Relaxed structures from a DFT study of interstitial H in amorphous In-Ga-Zn oxide (In:Ga:Zn = 4:2:3)

They can include metastable forms and reference structures, such as a clean host or a free molecule. Learned potentials proposed many of the starting structures, and made any amorphous part.

A periodic cell (Ga16HIn32O96Zn24, charge -1), relaxed in r2SCAN:
169
Lattice="12.9333 0 0 0 12.9333 0 0 0 12.9333" pbc="T T T"
O 4.693 5.551 0.014
In 5.208 7.705 0.039
O 10.579 9.768 0.009
Zn 3.535 1.991 0.198
Zn 2.905 4.782 0.303
O 5.343 1.083 0.362
Zn 9.954 1.264 0.437
O 2.005 0.788 0.544
Ga 11.38 8.204 0.563
Ga 7.08 1.679 0.673
O 0.247 8.678 0.696
Zn 8.842 10.528 0.708
O 1.348 5.749 0.833
In 11.716 11.468 0.951
O 9.769 12.303 0.994
O 7.04 3.406 1.129
O 8.868 5.691 1.335
O 6.69 8.342 1.349
Zn 1.82 7.551 1.403
In 3.528 10.213 1.41
Zn 5.453 4.418 1.487
O 12.903 2.358 1.603
O 3.712 3.463 1.592
O 3.689 8.082 1.575
O 9.732 2.618 1.857
O 11.714 4.888 1.915
O 7.353 0.539 2.09
Zn 5.451 12.924 2.096
O 10.636 7.751 2.176
Zn 1.115 0.859 2.276
Zn 7.551 6.901 2.307
O 5.279 10.965 2.347
O 0.139 12.201 2.301
Ga 11.427 3.062 2.362
Ga 10.358 5.997 2.439
Zn 0.539 5.37 2.585
O 8.28 10.618 2.573
Ga 6.684 9.53 2.743
O 11.375 10.218 2.736
In 8.218 3.936 2.774
Ga 8.782 12.492 2.782
O 6.544 5.374 2.889
Zn 0.258 9.142 2.856
O 2.141 9.981 2.965
O 0.93 7.221 3.205
O 10.468 0.022 3.46
In 3.195 3.422 3.629
Zn 3.966 7.875 3.621
O 7.962 8.217 3.737
In 9.84 9.142 3.712
O 1.938 1.704 3.803
O 4.844 0.332 3.973
O 1.311 4.365 4.036
O 9.577 5.365 3.98
O 3.741 5.863 3.973
O 5.481 9.011 4.137
In 12.109 11.781 4.116
O 11.467 2.712 4.155
O 5.172 3.206 4.197
Zn 6.4 1.572 4.549
O 8.095 0.137 4.556
O 8.056 2.892 4.581
In 9.788 1.525 4.722
Zn 0.363 2.696 4.654
In 5.554 5.127 4.742
In 5.41 11.252 4.694
O 12.864 9.77 4.782
In 1.898 6.318 4.978
O 10.78 7.693 5.062
In 1.972 10.168 5.078
In 2.94 0.452 5.198
O 1.04 12.272 5.191
O 2.952 8.231 5.341
Zn 6.803 8.136 5.388
Ga 10.25 5.987 5.615
O 9.503 10.134 5.605
O 3.584 11.389 5.667
Ga 12.198 8.514 5.922
In 7.878 11.42 5.891
O 6.537 6.345 5.975
O 11.305 12.386 6.094
O 3.35 2.258 6.159
O 0.523 7.268 6.268
O 11.537 4.929 6.384
H 10.85 11.577 6.392
O 0.125 1.989 6.531
O 6.354 1.778 6.572
Zn 7.961 2.97 6.645
O 9.734 2.091 6.721
O 2.02 4.92 6.707
O 7.195 9.169 7.028
Zn 1.708 2.984 7.094
In 0.221 12.816 7.093
O 9.318 6.641 7.167
Ga 4.811 2.565 7.274
Zn 2.81 8.3 7.303
In 9.439 8.828 7.301
O 1.641 9.995 7.312
O 4.812 4.439 7.366
In 11.453 3.083 7.497
O 11.54 9.261 7.455
O 2.266 0.176 7.628
Zn 6.511 5.562 7.713
In 0.193 5.802 7.667
O 8.26 12.364 7.69
O 5.446 11.586 7.806
In 3.319 11.282 7.897
Zn 6.503 0.282 7.978
Zn 9.537 0.738 8.181
O 7.61 4.047 8.186
Ga 3.263 5.055 8.19
Ga 5.915 9.847 8.178
O 2.343 6.802 8.428
O 4.125 9.306 8.374
O 0.139 3.964 8.663
Ga 10.018 5.882 8.747
O 4.93 1.394 8.79
O 2.661 3.159 8.812
In 0.148 9.748 8.824
O 12.651 11.79 8.834
O 10.215 4.073 8.916
O 11.674 6.691 8.865
O 11.139 1.472 9.099
O 6.065 6.487 9.295
O 8.974 9.09 9.301
In 2.78 1.141 9.409
O 8.096 1.499 9.551
Ga 7.871 3.351 9.869
O 6.215 9.534 9.982
O 3.014 11.606 10.012
O 3.38 5.277 10.115
In 7.471 7.796 10.086
O 9.131 6.491 10.248
In 1.401 4.136 10.348
Ga 2.407 7.079 10.305
O 1.633 8.925 10.259
In 11.959 12.905 10.46
In 10.849 3.034 10.629
Zn 12.063 7.243 10.619
O 11.945 9.219 10.583
O 9.918 12.102 10.558
O 0.951 1 10.676
In 3.65 9.734 10.73
Ga 8.409 0.163 10.844
O 6.198 3.385 10.776
In 9.997 10.017 10.83
In 5.587 1.348 10.876
In 5.353 5.354 10.915
O 0.868 6.216 10.915
O 6.66 12.416 10.855
O 3.626 1.016 11.302
O 9.003 3.816 11.317
O 3.854 7.724 11.299
Ga 6.486 10.659 11.44
O 12.487 3.878 11.603
In 2.049 12.401 11.836
O 6.943 6.733 11.903
Zn 0.623 9.685 11.909
O 11.359 1.419 12.016
O 8.134 10.109 11.953
O 2.208 3.349 12.116
O 12.833 11.628 12.05
In 8.886 5.721 12.175
O 8.296 1.239 12.318
O 11.156 6.72 12.376
O 5.077 9.991 12.415
In 0.467 2.139 12.543
Zn 12.73 5.497 12.646
O 2.434 10.479 12.592

A periodic cell (Ga16HIn32O96Zn24, charge -1), relaxed in HSE06:
169
Lattice="12.9333 0 0 0 12.9333 0 0 0 12.9333" pbc="T T T"
In 5.202 7.715 0.016
O 10.588 9.778 0.01
Zn 3.527 1.985 0.195
Zn 2.905 4.784 0.279
O 5.346 1.081 0.356
Zn 9.964 1.265 0.436
O 1.991 0.795 0.536
Ga 11.379 8.212 0.564
Ga 7.083 1.659 0.67
O 0.242 8.692 0.707
Zn 8.859 10.559 0.713
O 1.349 5.747 0.827
In 11.729 11.451 0.975
O 9.808 12.313 1.027
O 7.042 3.378 1.145
O 8.87 5.687 1.307
Zn 5.466 4.419 1.447
Zn 1.816 7.549 1.391
O 6.66 8.334 1.35
In 3.519 10.209 1.425
O 12.877 2.342 1.577
O 3.717 3.474 1.575
O 3.683 8.095 1.551
O 9.735 2.621 1.868
O 11.716 4.893 1.935
O 7.365 0.508 2.07
Zn 5.47 12.903 2.097
O 10.612 7.75 2.16
Zn 1.094 0.859 2.263
Zn 7.551 6.901 2.289
O 5.267 10.954 2.336
O 0.132 12.19 2.329
Ga 11.429 3.071 2.36
Ga 10.35 5.996 2.421
Zn 0.544 5.385 2.585
O 8.274 10.616 2.575
Ga 6.679 9.526 2.738
In 8.22 3.934 2.766
O 11.375 10.204 2.764
Ga 8.791 12.485 2.797
O 6.552 5.361 2.867
Zn 0.276 9.143 2.879
O 2.17 9.972 2.997
O 0.951 7.223 3.207
O 10.464 0.001 3.514
In 3.181 3.421 3.591
Zn 3.94 7.92 3.622
O 7.956 8.214 3.725
In 9.833 9.127 3.715
O 1.946 1.705 3.79
O 4.846 0.325 3.973
O 1.33 4.368 4.029
O 9.576 5.371 3.965
O 3.737 5.908 3.964
O 11.475 2.698 4.142
O 5.482 9.025 4.138
In 12.112 11.768 4.138
O 5.122 3.227 4.226
O 8.095 0.154 4.549
Zn 6.381 1.583 4.564
O 8.047 2.897 4.568
In 9.777 1.547 4.702
Zn 0.368 2.698 4.657
In 5.539 5.151 4.694
In 5.414 11.253 4.716
O 12.886 9.775 4.801
In 1.912 6.327 4.983
O 10.802 7.688 5.037
In 1.982 10.181 5.105
In 2.949 0.451 5.178
O 1.057 12.282 5.203
Zn 6.801 8.131 5.392
O 2.941 8.245 5.365
Ga 10.26 5.993 5.599
O 9.473 10.099 5.607
O 3.59 11.404 5.681
Ga 12.201 8.511 5.919
In 7.897 11.435 5.869
O 6.506 6.329 5.96
O 11.345 12.325 6.123
O 3.339 2.208 6.2
O 0.511 7.249 6.252
O 11.527 4.922 6.377
O 0.128 1.992 6.535
H 10.933 11.514 6.454
O 6.345 1.78 6.581
Zn 7.963 2.953 6.65
O 9.748 2.087 6.703
O 2.026 4.926 6.708
Zn 1.711 2.988 7.11
O 7.186 9.127 7.053
In 0.24 12.824 7.101
O 9.344 6.654 7.155
Ga 4.801 2.552 7.288
Zn 2.816 8.316 7.328
In 9.433 8.832 7.315
O 1.645 10.007 7.336
O 4.796 4.414 7.406
O 11.54 9.261 7.447
In 11.456 3.082 7.496
In 0.182 5.796 7.647
O 2.253 0.161 7.685
Zn 6.49 5.535 7.699
O 8.258 12.369 7.666
O 5.434 11.575 7.825
In 3.319 11.29 7.926
Zn 6.493 0.266 7.969
Zn 9.54 0.742 8.172
O 7.623 4.044 8.186
Ga 3.252 5.054 8.199
Ga 5.914 9.84 8.182
O 2.344 6.803 8.429
O 4.123 9.32 8.41
O 0.149 3.974 8.644
Ga 10.03 5.882 8.736
O 4.923 1.388 8.804
O 2.644 3.16 8.838
In 0.134 9.771 8.823
O 12.642 11.804 8.837
O 10.241 4.08 8.909
O 11.685 6.684 8.856
O 11.143 1.48 9.1
O 6.084 6.461 9.297
O 9.005 9.066 9.315
In 2.769 1.155 9.426
O 8.114 1.499 9.553
Ga 7.858 3.34 9.866
O 6.278 9.523 9.964
O 3.004 11.598 10.039
O 3.379 5.284 10.116
In 7.482 7.775 10.062
O 9.138 6.479 10.239
In 1.386 4.151 10.341
Ga 2.399 7.085 10.299
O 1.611 8.932 10.267
O 9.919 12.109 10.548
In 11.956 12.912 10.463
In 10.842 3.035 10.617
Zn 12.057 7.264 10.605
O 11.931 9.241 10.571
O 0.945 0.991 10.69
Ga 8.409 0.166 10.843
O 6.191 3.371 10.776
In 3.616 9.74 10.756
In 9.992 10.034 10.834
In 5.572 1.337 10.875
In 5.351 5.344 10.898
O 0.867 6.218 10.906
O 6.658 12.427 10.85
O 3.621 1.016 11.302
O 9.001 3.822 11.296
O 3.832 7.738 11.301
Ga 6.493 10.656 11.413
O 12.479 3.877 11.583
In 2.04 12.407 11.842
O 6.948 6.737 11.887
Zn 0.608 9.701 11.914
O 11.355 1.432 11.998
O 8.147 10.172 11.956
O 2.189 3.355 12.1
O 12.826 11.638 12.07
In 8.869 5.715 12.155
O 8.304 1.227 12.323
O 11.174 6.738 12.372
O 5.083 9.982 12.374
In 0.46 2.147 12.528
Zn 12.739 5.506 12.621
O 2.439 10.504 12.619
O 4.701 5.557 12.919
